Relaxed point defects in SrLaGaO4 (P212121)

Each is one defect in a periodic cell, named by the atoms that it adds and removes. Nearby atoms may have rearranged, and its site needn't be the most stable one. Unless it was free, the lattice is the bulk crystal's, which may come from another functional.

O in place of one Ga atom (Ga15La16O65Sr16, charge -1), loosely relaxed in r2SCAN:
112
Lattice="0 7.1571 -9.888 0 7.1571 9.888 11.7372 7.1571 0" pbc="T T T"
Ga 11.656 14.55 -9.023
O 1.438 7.144 -7.999
La 3.043 9.036 -7.912
O 10.351 14.013 -7.798
O 7.275 10.464 -7.066
La 8.707 12.556 -6.912
O 4.484 10.678 -6.839
Sr 0.092 7.77 -5.777
Ga 5.97 10.98 -5.804
O 2.766 8.151 -5.495
O 8.76 15.149 -5.535
O 0.775 5.465 -5.314
O 6.852 12.51 -5.229
O 4.098 12.557 -4.751
O 9.646 12.469 -4.589
O 11.263 17.09 -4.354
O 6.027 9.86 -4.319
Sr 2.898 10.429 -4.3
Ga 2.964 7 -4.06
Sr 8.804 10.246 -4.129
Ga 8.86 14.065 -4.048
O 7.332 7.167 -3.066
O 1.427 7.234 -3.047
La 11.615 12.485 -2.974
O 7.343 14.311 -3.024
La 5.746 12.469 -2.935
O 4.264 14.488 -2.862
O 4.299 7.394 -2.811
O 10.145 14.529 -2.759
O 1.471 10.928 -2.199
O 1.534 3.939 -2.059
La 0.103 1.771 -1.982
La 5.958 8.895 -1.999
O 4.294 10.718 -2.045
O 10.184 10.751 -1.972
La 5.921 15.991 -2.005
La 0.03 8.859 -1.897
O 7.373 11.07 -1.892
O 10.216 17.895 -1.932
Ga 2.818 10.505 -0.957
Ga 2.898 3.391 -0.909
Sr 8.644 6.543 -0.856
Ga 8.71 17.625 -0.896
Sr 2.745 6.623 -0.837
Ga 8.775 10.456 -0.815
Sr 8.581 13.678 -0.8
Sr 2.753 13.827 -0.83
O 0.089 6.313 -0.555
O 5.999 6.314 -0.622
O 0.06 13.438 -0.611
O 5.925 13.47 -0.576
O 2.138 1.804 -0.342
O 8.038 8.826 -0.339
O 2.106 8.913 -0.335
O 8.026 16 -0.344
O 5.096 9.036 0.313
O 5.095 16.162 0.337
O 3.292 4.57 0.444
O 10.925 9.019 0.374
O 10.944 16.16 0.398
O 3.015 11.629 0.507
O 8.875 18.735 0.584
O 9.025 11.521 0.699
Sr 5.784 4.142 0.791
Sr 5.674 11.341 0.789
Sr 11.556 18.486 0.806
Ga 5.809 7.408 0.86
Sr 11.635 11.283 0.901
Ga 11.668 14.542 0.942
Ga 5.808 14.56 0.918
O 7.287 7.1 1.934
O 7.356 14.247 1.901
O 1.454 7.172 1.952
La 8.854 8.907 2.001
La 3.056 9.008 1.975
La 8.925 16.153 1.999
O 4.486 6.934 2.07
O 4.537 14.024 2.169
O 10.392 14.021 2.194
O 1.604 3.494 2.482
O 1.403 10.51 2.807
O 7.295 10.511 2.798
La 2.84 5.377 2.884
O 4.429 10.753 3.005
La 2.813 12.607 2.954
La 8.721 12.575 2.984
O 10.303 17.871 3.04
O 10.292 10.458 3.352
Ga 5.951 10.923 4.028
Ga 0.084 10.987 4.048
O 11.532 10.329 4.134
Sr 5.793 7.534 4.231
Sr 0.282 7.692 4.194
Sr 6.061 14.871 4.173
O 8.681 15.234 4.349
O 2.951 8.077 4.356
O 6.683 12.525 4.634
O 1.421 5.589 4.953
O 3.677 12.526 5.27
O 9.62 12.538 5.252
O 5.882 9.79 5.483
O 0.073 9.868 5.522
Ga 2.881 6.778 5.74
Sr 3 10.159 5.731
Sr 8.753 10.229 5.706
Ga 8.874 14.135 5.822
La 11.626 12.472 6.815
O 1.494 7.314 6.936
La 5.705 12.47 6.924
O 10.185 14.597 7.05
O 4.348 10.655 7.831
O 7.358 11.005 7.819

O in place of one Ga atom (Ga15La16O65Sr16, charge -3), relaxed in r2SCAN:
112
Lattice="0 7.1571 -9.888 0 7.1571 9.888 11.7372 7.1571 0" pbc="T T T"
Ga 11.663 14.624 -9.015
O 1.515 6.951 -8.212
La 3.076 8.993 -7.891
O 10.369 14.025 -7.819
O 7.28 10.506 -7.115
O 4.499 10.727 -6.918
La 8.704 12.606 -6.904
Ga 5.965 10.967 -5.841
Sr 0.106 7.858 -5.682
O 2.815 8.091 -5.494
O 8.927 15.187 -5.5
O 0.762 5.47 -5.3
O 6.789 12.528 -5.248
O 4.025 12.536 -4.753
O 9.611 12.49 -4.568
O 6.099 9.82 -4.386
Sr 2.495 10.449 -4.322
Sr 8.76 10.269 -4.162
Ga 2.984 6.964 -4.033
O 0.097 9.756 -4.049
Ga 8.873 14.1 -4.011
O 7.34 7.142 -3.076
O 7.313 14.308 -3.052
O 1.484 7.137 -2.967
La 5.692 12.447 -2.967
La 11.604 12.493 -2.948
O 4.264 14.494 -2.861
O 4.323 7.332 -2.785
O 10.148 14.537 -2.708
O 1.533 3.899 -2.086
O 4.28 10.664 -2.118
La 0.082 1.812 -1.963
La 5.934 8.882 -2.031
O 10.138 10.752 -2.037
O 7.326 11.031 -1.986
La 5.936 16.021 -2.03
La 0.103 8.908 -1.921
O 1.505 11.215 -1.898
O 10.218 17.98 -1.9
Ga 2.838 3.353 -0.87
Ga 2.907 10.499 -0.907
Ga 8.729 10.461 -0.876
Ga 8.707 17.651 -0.904
Sr 2.728 6.562 -0.796
Sr 8.697 6.592 -0.846
Sr 2.692 13.748 -0.782
Sr 8.57 13.695 -0.798
O 5.999 6.311 -0.582
O 5.923 13.457 -0.58
O 11.646 20.692 -0.646
O 0.093 6.248 -0.508
O 7.98 8.843 -0.367
O 2.172 8.886 -0.37
O 2.138 1.749 -0.312
O 8.04 16.018 -0.346
O 5.084 9.038 0.302
O 10.869 9.057 0.316
O 5.087 16.165 0.31
O 10.964 16.194 0.448
O 3.031 4.451 0.607
O 3.198 11.572 0.572
O 8.864 11.591 0.584
O 8.873 18.767 0.585
Sr 5.8 4.133 0.749
Sr 5.744 11.304 0.804
Sr 11.51 18.564 0.776
Ga 5.827 7.439 0.873
Ga 11.649 14.54 0.932
Ga 5.794 14.565 0.898
Sr 11.505 11.271 1.2
O 7.321 14.302 1.901
O 4.448 6.942 2.034
O 7.239 7.138 2.025
O 1.418 7.18 1.992
La 3.027 9.046 1.968
La 8.874 8.993 2.025
La 8.927 16.16 1.992
O 10.354 13.995 2.159
O 4.512 14.098 2.175
O 0.844 2.336 2.508
O 7.128 10.455 2.743
O 1.363 10.57 2.728
La 2.897 5.465 2.932
La 8.667 12.503 2.981
La 2.814 12.594 2.97
O 1.509 3.518 3.077
O 9.99 10.65 3.115
O 4.357 10.724 3.07
O 10.271 17.899 3.065
Ga 0.084 10.992 4.035
Ga 5.907 10.902 4.061
Sr 0.126 7.637 4.2
Sr 5.743 7.575 4.234
Sr 6.064 14.858 4.152
O 2.991 8.057 4.338
O 8.7 15.268 4.343
O 6.647 12.52 4.608
O 1.384 5.669 4.981
O 9.73 12.634 5.234
O 3.677 12.487 5.292
O 0.123 9.84 5.477
O 5.698 9.809 5.536
Sr 9.456 10.209 5.526
Ga 2.858 6.806 5.761
Sr 3.011 10.134 5.762
Ga 8.884 14.165 5.812
La 5.734 12.442 6.913
La 11.652 12.558 6.927
O 1.509 7.354 6.983
O 10.168 14.678 7.041
O 7.291 11.021 7.914
O 4.338 10.728 7.962

O in place of one Ga atom (Ga15La16O65Sr16, charge -2, atomic moments summing to 0.9 μB), loosely relaxed in r2SCAN:
112
Lattice="0 7.1571 -9.888 0 7.1571 9.888 11.7372 7.1571 0" pbc="T T T"
Ga 11.673 14.606 -9.011
O 1.511 7.045 -8.119
La 3.128 8.952 -7.915
O 10.37 14.012 -7.826
O 7.255 10.491 -7.115
O 4.451 10.71 -6.886
La 8.707 12.602 -6.907
Ga 5.95 10.964 -5.841
Sr 0.122 7.829 -5.689
O 2.801 8.111 -5.508
O 8.91 15.176 -5.517
O 0.756 5.459 -5.304
O 6.779 12.529 -5.267
O 4.021 12.543 -4.728
O 9.604 12.478 -4.57
O 6.089 9.826 -4.384
Sr 2.568 10.438 -4.264
Sr 8.765 10.258 -4.162
O 0.114 9.754 -4.073
Ga 2.986 6.975 -4.049
Ga 8.872 14.092 -4.024
O 7.336 7.144 -3.083
O 7.308 14.33 -3.072
O 1.484 7.132 -2.985
La 5.707 12.461 -2.965
La 11.605 12.483 -2.968
O 4.321 7.353 -2.806
O 4.248 14.511 -2.838
O 10.152 14.54 -2.732
O 1.512 3.882 -2.065
O 4.288 10.681 -2.106
La 0.077 1.794 -1.968
La 5.937 8.888 -2.037
O 10.15 10.737 -2.023
O 7.337 11.037 -2.002
La 5.93 16.035 -2.022
La 0.109 8.906 -1.935
O 1.516 11.2 -1.911
O 10.209 17.968 -1.907
Ga 2.91 10.495 -0.9
Ga 8.72 10.453 -0.888
Ga 8.704 17.638 -0.902
Ga 2.812 3.349 -0.844
Sr 2.732 6.553 -0.81
Sr 8.65 6.56 -0.848
Sr 2.693 13.724 -0.8
Sr 8.567 13.71 -0.811
O 5.973 6.317 -0.594
O 5.927 13.464 -0.58
O 11.721 20.675 -0.635
O 0.09 6.275 -0.529
O 7.987 8.835 -0.371
O 2.18 8.876 -0.373
O 2.15 1.722 -0.294
O 8.019 16.013 -0.341
O 5.092 9.054 0.302
O 10.908 9.057 0.335
O 5.085 16.166 0.346
O 10.949 16.195 0.433
O 3.177 11.579 0.579
O 8.863 11.588 0.572
O 8.868 18.746 0.596
Sr 5.816 4.136 0.738
O 2.942 4.422 0.668
Sr 5.747 11.314 0.813
Sr 11.499 18.545 0.783
Ga 5.834 7.451 0.858
Ga 5.807 14.558 0.904
Ga 11.657 14.56 0.924
Sr 11.442 11.358 1.063
O 7.324 14.281 1.916
O 4.47 6.952 2.035
O 7.252 7.125 1.993
O 1.422 7.196 1.99
La 8.887 8.973 2.008
La 3.033 9.06 1.961
La 8.926 16.146 1.994
O 10.358 13.973 2.131
O 4.508 14.105 2.179
O 0.777 2.525 2.578
O 1.362 10.566 2.731
O 7.152 10.433 2.763
La 2.924 5.525 2.94
La 8.679 12.497 2.988
La 2.808 12.58 2.974
O 10.037 10.639 3.088
O 4.377 10.735 3.061
O 10.262 17.879 3.073
O 1.405 3.609 3.153
Ga 0.079 10.978 4.035
Ga 5.919 10.909 4.065
Sr 0.108 7.617 4.199
Sr 5.827 7.615 4.223
Sr 6.088 14.854 4.168
O 3.011 8.043 4.334
O 8.725 15.256 4.349
O 6.662 12.523 4.609
O 1.377 5.623 4.928
O 9.731 12.62 5.228
O 3.675 12.495 5.277
O 0.116 9.824 5.479
Sr 9.464 10.186 5.517
O 5.688 9.832 5.552
Ga 2.884 6.816 5.767
Sr 3.018 10.142 5.768
Ga 8.886 14.149 5.82
O 1.482 7.311 6.932
La 5.728 12.443 6.913
La 11.646 12.512 6.912
O 10.167 14.634 7.069
O 7.276 11.033 7.943
O 4.322 10.756 8.009

O in place of one Ga atom (Ga15La16O65Sr16, charge -4, atomic moments summing to 0.9 μB), relaxed in r2SCAN:
112
Lattice="0 7.1571 -9.888 0 7.1571 9.888 11.7372 7.1571 0" pbc="T T T"
Ga 11.707 14.766 -8.953
O 10.298 13.961 -7.976
La 2.943 8.967 -7.847
O 0.568 8.952 -7.631
O 7.268 10.514 -7.129
O 4.484 10.666 -6.898
La 8.686 12.608 -6.921
Ga 5.957 10.958 -5.842
Sr 0.069 7.901 -5.56
O 2.76 8.073 -5.491
O 8.995 15.211 -5.478
O 0.761 5.491 -5.305
O 6.781 12.523 -5.251
O 4.03 12.533 -4.763
O 9.618 12.505 -4.578
O 6.124 9.825 -4.38
Sr 2.477 10.466 -4.362
Sr 8.774 10.28 -4.154
Ga 2.976 6.951 -4.03
O 0.098 9.836 -3.979
Ga 8.891 14.108 -4.004
O 7.351 7.15 -3.053
O 1.478 7.16 -2.962
La 5.705 12.423 -2.967
O 7.333 14.281 -3.044
La 11.613 12.504 -2.934
O 4.288 14.475 -2.876
O 4.327 7.328 -2.793
O 10.166 14.563 -2.706
O 4.266 10.64 -2.171
O 1.567 3.925 -2.093
O 10.12 10.8 -2.057
La 0.079 1.833 -1.977
La 5.949 8.873 -2.034
La 5.954 16.001 -2.033
La 0.104 8.942 -1.867
O 7.336 11.025 -1.944
O 1.517 11.328 -1.789
O 10.253 18.039 -1.849
Ga 2.851 3.345 -0.87
Ga 2.939 10.506 -0.907
Ga 8.699 17.689 -0.92
Sr 2.736 6.566 -0.798
Ga 8.777 10.426 -0.832
Sr 2.67 13.728 -0.78
Sr 8.566 13.678 -0.785
Sr 8.902 6.724 -0.746
O 11.598 20.86 -0.689
O 5.993 6.257 -0.573
O 5.931 13.436 -0.571
O 0.093 6.259 -0.5
O 2.177 8.894 -0.4
O 8.061 16.038 -0.359
O 2.068 1.775 -0.297
O 7.878 8.875 -0.311
O 10.646 9.078 0.169
O 5.053 8.992 0.28
O 5.045 16.131 0.281
O 10.995 16.221 0.479
O 3.078 4.46 0.585
O 3.325 11.511 0.587
O 8.839 11.596 0.612
O 8.83 18.795 0.568
Sr 5.729 4.097 0.776
Sr 5.847 11.235 0.759
Sr 11.522 18.705 0.776
Ga 5.842 7.415 0.861
Ga 5.761 14.549 0.905
Ga 11.648 14.538 0.945
Sr 11.564 11.139 1.303
O 1.537 13.813 1.487
La 3.038 9.049 1.946
O 7.319 14.317 1.881
O 4.452 6.92 2.022
O 1.424 7.188 1.995
La 8.935 16.18 1.974
O 7.219 7.177 2.071
La 8.891 8.994 2.076
O 10.352 14.033 2.185
O 4.513 14.118 2.22
O 1.367 10.559 2.732
O 7.143 10.462 2.762
La 2.884 5.452 2.931
La 8.674 12.524 2.981
La 2.837 12.562 2.953
O 1.607 3.552 3.051
O 4.364 10.678 3.102
O 10.265 17.922 3.066
O 9.991 10.676 3.161
Ga 0.087 11.017 4.026
Ga 5.917 10.894 4.077
Sr 6.066 14.865 4.141
Sr 5.691 7.557 4.229
Sr 0.155 7.672 4.206
O 2.998 8.05 4.336
O 8.666 15.278 4.33
O 6.647 12.522 4.619
O 1.38 5.687 5.008
O 3.684 12.478 5.311
O 9.727 12.653 5.251
O 5.7 9.775 5.529
O 0.124 9.868 5.471
Sr 9.416 10.254 5.591
Ga 2.867 6.805 5.764
Sr 3.029 10.129 5.758
Ga 8.869 14.183 5.804
La 5.764 12.441 6.939
La 11.662 12.599 6.943
O 1.533 7.401 6.971
O 10.166 14.756 6.982
O 7.366 10.934 7.747
O 4.362 10.703 7.966

Sr in place of one O atom (Ga16La16O63Sr17, charge +2), loosely relaxed in r2SCAN:
112
Lattice="0 7.1571 -9.888 0 7.1571 9.888 11.7372 7.1571 0" pbc="T T T"
Ga 11.587 14.574 -9.033
La 2.968 8.972 -8.058
O 10.44 14.119 -7.656
O 7.297 10.524 -7.23
La 8.767 12.58 -6.901
O 4.491 10.524 -6.778
Ga 6.098 10.989 -5.935
O 2.724 7.801 -5.742
Sr 0.169 7.919 -5.677
O 8.64 15.06 -5.622
O 6.674 12.634 -5.352
O 0.784 5.515 -5.288
O 3.704 12.545 -4.749
Sr 3.748 9.636 -4.576
O 9.553 12.392 -4.532
O 6.138 9.911 -4.4
O 0.272 10.044 -4.193
Sr 8.999 10.077 -4.17
Ga 2.924 6.832 -4.134
Ga 8.854 14.032 -4.092
Sr 1.985 11.6 -3.461
O 4.426 7.623 -3.283
O 10.27 14.728 -3.091
O 1.541 7.17 -2.985
La 5.809 12.471 -3.014
La 11.594 12.524 -2.975
O 7.393 14.267 -2.998
O 7.401 7.192 -2.877
O 4.382 14.61 -2.932
O 3.99 10.744 -2.227
La 0.091 1.802 -1.958
O 1.475 3.976 -1.963
O 10.2 10.721 -1.964
La 6.015 16.104 -2.042
O 10.037 17.771 -2.036
La 0.082 8.897 -1.897
La 5.974 8.905 -1.946
O 7.281 11.059 -1.869
O 1.16 11.248 -1.322
Ga 2.902 3.334 -0.956
Ga 8.747 10.486 -0.851
Sr 2.747 6.535 -0.819
Ga 2.836 10.487 -0.76
Sr 8.61 13.685 -0.779
Ga 8.681 17.642 -0.814
O 5.564 6.449 -0.676
O 5.795 13.443 -0.674
Sr 3.091 13.743 -0.715
Sr 8.389 6.483 -0.606
O 11.659 13.543 -0.619
O 8.009 15.984 -0.37
O 2.211 8.817 -0.341
O 8.074 8.859 -0.338
O 5.049 16.175 0.244
O 5.129 9.116 0.346
O 11.077 9.133 0.413
O 10.985 16.206 0.426
O 3.114 4.35 0.594
Sr 5.764 4.14 0.666
O 3.328 11.534 0.66
O 8.986 11.556 0.657
O 9.05 18.671 0.684
Ga 5.83 14.586 0.789
Sr 11.6 18.542 0.83
Ga 5.725 7.448 0.885
Sr 5.845 11.354 0.887
Sr 11.593 11.403 0.868
Ga 11.684 14.569 0.938
O 1.517 14.065 1.454
O 7.338 7.017 1.707
O 7.359 14.18 1.746
O 1.509 7.031 1.852
La 3.049 9.027 2.017
La 8.969 9.002 1.976
O 4.501 14.1 2.015
La 8.964 16.138 1.963
O 4.506 6.982 2.2
O 10.413 14.035 2.196
La 2.922 5.348 2.827
O 1.393 10.577 2.773
O 1.428 3.29 2.875
O 7.303 10.45 2.851
La 2.874 12.594 2.913
La 8.74 12.551 3.001
O 4.449 10.619 3.198
O 10.266 17.759 3.24
O 10.292 10.566 3.296
Sr 6.072 14.847 3.954
Ga 0.138 4.118 4.115
Sr 6.111 7.783 4.092
Ga 0.123 11.022 4.068
Ga 6.011 10.961 4.101
O 8.552 15.111 4.233
Sr 0.125 7.718 4.28
O 2.684 8.15 4.365
O 6.632 12.644 4.552
O 3.726 12.424 5.281
O 9.373 12.44 5.466
O 0.226 9.948 5.587
O 6.236 9.919 5.622
Sr 9.026 10.027 5.603
Sr 2.865 10.289 5.722
Ga 3.058 7.061 5.763
Ga 8.738 14.142 5.783
O 10.302 14.87 6.542
O 1.492 6.802 6.8
La 5.737 12.522 6.874
La 11.068 12.629 7.187
O 4.323 10.744 7.802
O 7.173 11.267 8.312
O 11.031 13.644 9.221
O 2.203 8.839 9.359

Sr in place of one O atom (Ga16La16O63Sr17, charge +4), loosely relaxed in r2SCAN:
112
Lattice="0 7.1571 -9.888 0 7.1571 9.888 11.7372 7.1571 0" pbc="T T T"
Ga 11.672 14.504 -9.081
O 10.288 13.881 -7.986
O 1.356 7.142 -7.922
La 2.909 9.074 -7.831
O 7.164 10.591 -7.232
La 8.62 12.578 -6.975
O 4.375 10.583 -6.602
Sr 11.436 14.421 -5.95
Ga 6.01 11.037 -5.852
O 8.786 15.053 -5.598
O 2.439 8.291 -5.422
O 0.844 5.347 -5.273
O 6.695 12.651 -5.306
Sr 0.762 9.873 -4.717
O 9.682 12.496 -4.676
O 3.777 12.498 -4.501
O 6.163 9.974 -4.319
Ga 2.897 7.046 -4.084
Sr 3.708 10.085 -4.06
Sr 8.944 10.207 -4.142
Ga 8.871 14.047 -4.045
O 7.403 7.21 -3.149
O 4.362 7.699 -3.095
O 7.351 14.4 -3.065
La 11.664 12.441 -2.972
O 1.454 7.215 -2.942
La 5.789 12.573 -2.93
O 10.225 14.506 -2.827
O 4.345 14.659 -2.749
O 1.533 10.6 -2.466
O 10.315 17.666 -2.144
La 0.102 1.743 -2.002
O 1.546 3.863 -2.014
La 5.982 16.142 -1.977
La 6.102 8.912 -1.932
O 10.259 10.783 -1.885
O 7.423 11.208 -1.898
O 4.427 10.79 -1.806
La 0.021 8.615 -1.566
Ga 2.767 10.471 -1.006
Ga 8.781 17.636 -1.048
Ga 2.92 3.329 -0.856
Sr 8.612 6.544 -0.812
Sr 2.908 6.61 -0.802
Ga 8.775 10.501 -0.829
Sr 8.468 13.676 -0.83
Sr 2.883 13.864 -0.758
O 5.867 6.386 -0.691
O 0.155 13.357 -0.626
O 5.826 13.518 -0.556
O 0.221 6.298 -0.512
O 8.046 16.04 -0.465
O 8.04 8.862 -0.398
O 2.055 1.792 -0.262
O 2.1 8.893 -0.268
O 10.906 8.943 0.313
O 5.051 8.993 0.331
O 4.991 16.226 0.324
Sr 0.115 4.022 0.501
O 2.833 11.627 0.466
O 9.05 18.635 0.486
O 3.043 4.431 0.642
Sr 5.535 11.321 0.63
Sr 5.601 4.221 0.735
O 10.892 15.825 0.749
O 8.922 11.468 0.751
Ga 5.794 7.407 0.871
Ga 5.703 14.63 0.924
Sr 11.594 18.392 0.922
Ga 0.015 7.084 1.145
O 7.348 7.156 1.819
O 7.31 14.326 1.825
La 8.814 16.281 1.918
La 3.056 8.994 2.001
La 8.941 8.987 1.967
O 4.524 6.82 2.094
O 1.522 7.153 2.149
O 4.407 14.196 2.202
O 10.801 13.069 2.312
O 1.211 3.608 2.78
O 1.382 10.423 2.869
O 4.424 10.802 2.932
La 2.784 12.58 2.932
La 8.463 12.563 2.87
O 7.331 10.372 3.022
La 2.911 5.417 3.073
O 10.247 17.888 3.072
Ga 11.409 11.774 3.512
O 10.443 10.197 3.75
Ga 5.876 10.998 4.021
Sr 6.053 7.775 4.116
Ga 0.048 10.916 4.072
Sr 6.091 14.949 4.19
O 8.777 15.184 4.215
Sr 0.349 7.761 4.36
O 2.956 8.075 4.42
O 6.629 12.612 4.534
O 0.778 5.279 4.828
O 9.633 12.478 5.077
O 3.672 12.619 5.246
O 5.774 9.957 5.547
Sr 8.631 10.228 5.562
O 11.69 17.037 5.6
Ga 8.931 14.085 5.719
Sr 3.067 10.279 5.765
Ga 3.08 6.977 5.902
O 1.503 7.198 6.849
La 5.747 12.571 6.867
O 10.23 14.528 6.988
La 11.611 12.517 7.076
O 7.453 11.161 7.739
O 4.39 10.861 7.987

Sr in place of one O atom (Ga16La16O63Sr17, charge +3, atomic moments summing to 0.6 μB), loosely relaxed in r2SCAN:
112
Lattice="0 7.1571 -9.888 0 7.1571 9.888 11.7372 7.1571 0" pbc="T T T"
Ga 11.65 14.647 -8.955
O 1.54 7.007 -8.242
La 3.046 8.958 -8.044
O 10.452 14.104 -7.662
O 7.325 10.561 -7.273
La 8.769 12.591 -6.942
O 4.5 10.528 -6.774
Ga 6.119 10.963 -5.948
O 2.716 7.788 -5.719
Sr 0.149 7.699 -5.641
O 8.702 15.128 -5.578
O 6.696 12.594 -5.334
O 0.869 5.39 -5.182
O 3.723 12.598 -4.781
Sr 3.768 9.59 -4.574
O 9.595 12.449 -4.583
O 6.153 9.849 -4.439
O 0.397 9.954 -4.292
Ga 2.903 6.801 -4.13
Sr 8.921 10.153 -4.136
Ga 8.851 14.063 -4.068
Sr 2.014 11.592 -3.525
O 4.349 7.593 -3.192
O 7.311 14.319 -3.075
O 1.495 7.156 -3.016
O 7.304 7.178 -2.997
La 5.766 12.491 -2.998
La 11.563 12.511 -2.918
O 10.189 14.606 -2.889
O 4.229 14.518 -2.756
O 3.985 10.716 -2.255
O 10.031 17.707 -2.149
O 1.447 3.946 -1.952
La 5.96 8.904 -1.978
O 7.29 11.061 -1.96
La 5.927 16.08 -2.028
La 0.035 1.791 -1.92
La 0.061 8.851 -1.894
O 10.181 10.747 -1.925
O 1.164 11.213 -1.397
Ga 2.881 3.329 -0.936
Sr 2.779 6.563 -0.872
Ga 8.698 10.519 -0.852
Ga 8.702 17.641 -0.874
Ga 2.835 10.448 -0.79
Sr 8.559 13.734 -0.808
O 5.686 6.453 -0.679
Sr 8.384 6.572 -0.706
O 5.933 13.46 -0.654
Sr 2.739 13.679 -0.72
O 0.067 6.398 -0.582
O 11.513 20.836 -0.632
O 2.159 1.698 -0.456
O 2.17 8.807 -0.319
O 7.998 8.902 -0.334
O 7.992 16.031 -0.339
O 5.076 9.122 0.295
O 5.056 16.181 0.286
O 11 9.142 0.436
O 10.992 16.205 0.426
O 9.106 18.783 0.532
Sr 5.843 4.136 0.616
O 3.181 4.393 0.566
O 3.24 11.553 0.623
O 8.931 11.601 0.64
Sr 11.564 11.437 0.825
Ga 5.834 14.581 0.817
Ga 5.76 7.49 0.862
Sr 5.811 11.352 0.875
Sr 11.64 18.528 0.873
Ga 0.001 7.434 0.957
O 7.354 7.061 1.724
O 7.364 14.236 1.821
O 1.498 7.079 1.996
La 3.061 9.045 2.032
La 8.945 8.993 1.976
La 8.986 16.139 1.96
O 4.539 14.085 2.066
O 4.54 7.016 2.175
O 10.445 14.006 2.179
O 1.436 3.429 2.798
La 3.008 5.377 2.772
O 1.398 10.55 2.821
O 7.312 10.434 2.869
La 2.899 12.592 2.923
La 8.752 12.574 2.951
O 4.482 10.7 3.09
O 10.282 17.838 3.141
O 10.263 10.601 3.239
Sr 6.142 14.795 4.02
Ga 0.115 3.843 4.055
Sr 6.141 7.752 4.09
Ga 0.09 10.976 4.089
Ga 5.989 10.952 4.087
Sr 0.151 7.68 4.269
O 8.675 15.172 4.286
O 2.773 8.242 4.403
O 6.756 12.561 4.615
O 3.789 12.436 5.258
O 9.607 12.542 5.36
O 0.075 9.84 5.573
O 6.129 9.866 5.585
Sr 8.774 10.177 5.581
Sr 2.776 10.355 5.734
Ga 3.055 7.09 5.762
Ga 8.772 14.142 5.807
O 1.35 6.757 6.559
La 5.704 12.499 6.883
O 10.076 14.778 6.991
La 11.083 12.606 7.294
O 4.284 10.721 7.797
O 7.212 11.208 8.158

Sr in place of one O atom (Ga16La16O63Sr17, charge +5, atomic moments summing to 0.9 μB), loosely relaxed in r2SCAN:
112
Lattice="0 7.1571 -9.888 0 7.1571 9.888 11.7372 7.1571 0" pbc="T T T"
Ga 11.678 14.508 -9.081
O 10.279 13.888 -7.997
O 1.358 7.126 -7.921
La 2.925 9.028 -7.844
O 7.153 10.605 -7.249
La 8.62 12.58 -6.973
O 4.352 10.588 -6.597
Sr 11.448 14.446 -5.971
Ga 6.003 11.043 -5.865
O 8.865 15.114 -5.575
O 2.461 8.307 -5.427
O 0.841 5.365 -5.276
O 6.685 12.661 -5.322
Sr 0.804 9.868 -4.655
O 9.67 12.507 -4.679
O 3.782 12.502 -4.507
O 6.178 9.973 -4.336
Sr 8.948 10.205 -4.159
Ga 2.898 7.05 -4.09
Sr 3.74 10.082 -4.054
Ga 8.888 14.069 -4.042
O 7.442 7.174 -3.17
O 4.372 7.691 -3.101
O 7.344 14.433 -3.1
O 1.441 7.243 -2.963
La 11.659 12.441 -2.976
La 5.804 12.579 -2.945
O 10.208 14.472 -2.77
O 4.364 14.667 -2.748
O 1.556 10.611 -2.439
O 10.326 17.665 -2.187
La 0.099 1.751 -1.993
O 1.535 3.867 -1.996
La 5.977 16.158 -1.965
La 6.109 8.895 -1.937
O 10.256 10.79 -1.871
O 7.414 11.193 -1.916
O 4.445 10.784 -1.798
La 0.016 8.61 -1.55
Ga 8.801 17.634 -1.069
Ga 2.79 10.446 -0.994
Sr 8.623 6.517 -0.852
Sr 8.469 13.691 -0.864
Ga 2.876 3.314 -0.821
Sr 2.873 6.574 -0.805
Ga 8.757 10.491 -0.848
Sr 2.896 13.844 -0.766
O 5.895 6.375 -0.688
O 0.171 13.358 -0.621
O 5.831 13.525 -0.572
O 0.234 6.315 -0.491
O 8.049 16.047 -0.482
O 8.047 8.838 -0.418
O 2.049 1.748 -0.268
O 2.118 8.864 -0.268
O 10.892 8.931 0.297
O 5.066 8.986 0.336
O 4.966 16.227 0.332
Sr 11.725 11.211 0.527
O 2.84 11.599 0.481
O 9.074 18.628 0.468
Sr 5.505 11.326 0.596
O 2.931 4.356 0.741
O 8.887 11.449 0.74
Sr 5.56 4.223 0.75
O 10.903 15.844 0.755
Ga 5.792 7.394 0.869
Ga 5.683 14.63 0.907
Sr 11.601 18.399 0.942
Ga 0.016 7.103 1.166
O 7.285 14.365 1.806
O 7.32 7.178 1.866
La 8.913 8.957 1.925
La 8.813 16.297 1.901
La 3.065 8.995 1.997
O 4.494 6.774 2.058
O 1.506 7.162 2.192
O 4.391 14.185 2.186
O 10.76 13.075 2.293
O 1.016 3.544 2.786
La 8.392 12.598 2.789
O 1.387 10.402 2.905
O 4.464 10.797 2.914
La 2.785 12.555 2.938
La 2.899 5.431 3.083
O 7.403 10.364 3.11
O 10.242 17.892 3.082
O 10.653 10.129 3.67
Ga 11.257 11.928 3.674
Ga 5.891 11.006 4.028
Sr 6.023 7.782 4.134
Ga 0.041 10.938 4.082
Sr 6.089 14.956 4.19
O 8.78 15.142 4.177
Sr 0.404 7.829 4.391
O 3.015 8.079 4.415
O 6.646 12.623 4.528
O 0.828 5.293 4.836
O 9.696 12.422 4.952
O 3.67 12.617 5.248
O 5.753 9.997 5.576
Sr 8.592 10.224 5.564
O 11.676 17.071 5.62
Ga 8.955 14.05 5.669
Sr 3.075 10.287 5.794
Ga 3.106 6.987 5.905
O 1.526 7.23 6.843
La 5.745 12.568 6.873
O 10.27 14.473 6.918
La 11.678 12.517 7.119
O 7.478 11.163 7.71
O 4.373 10.905 8.071
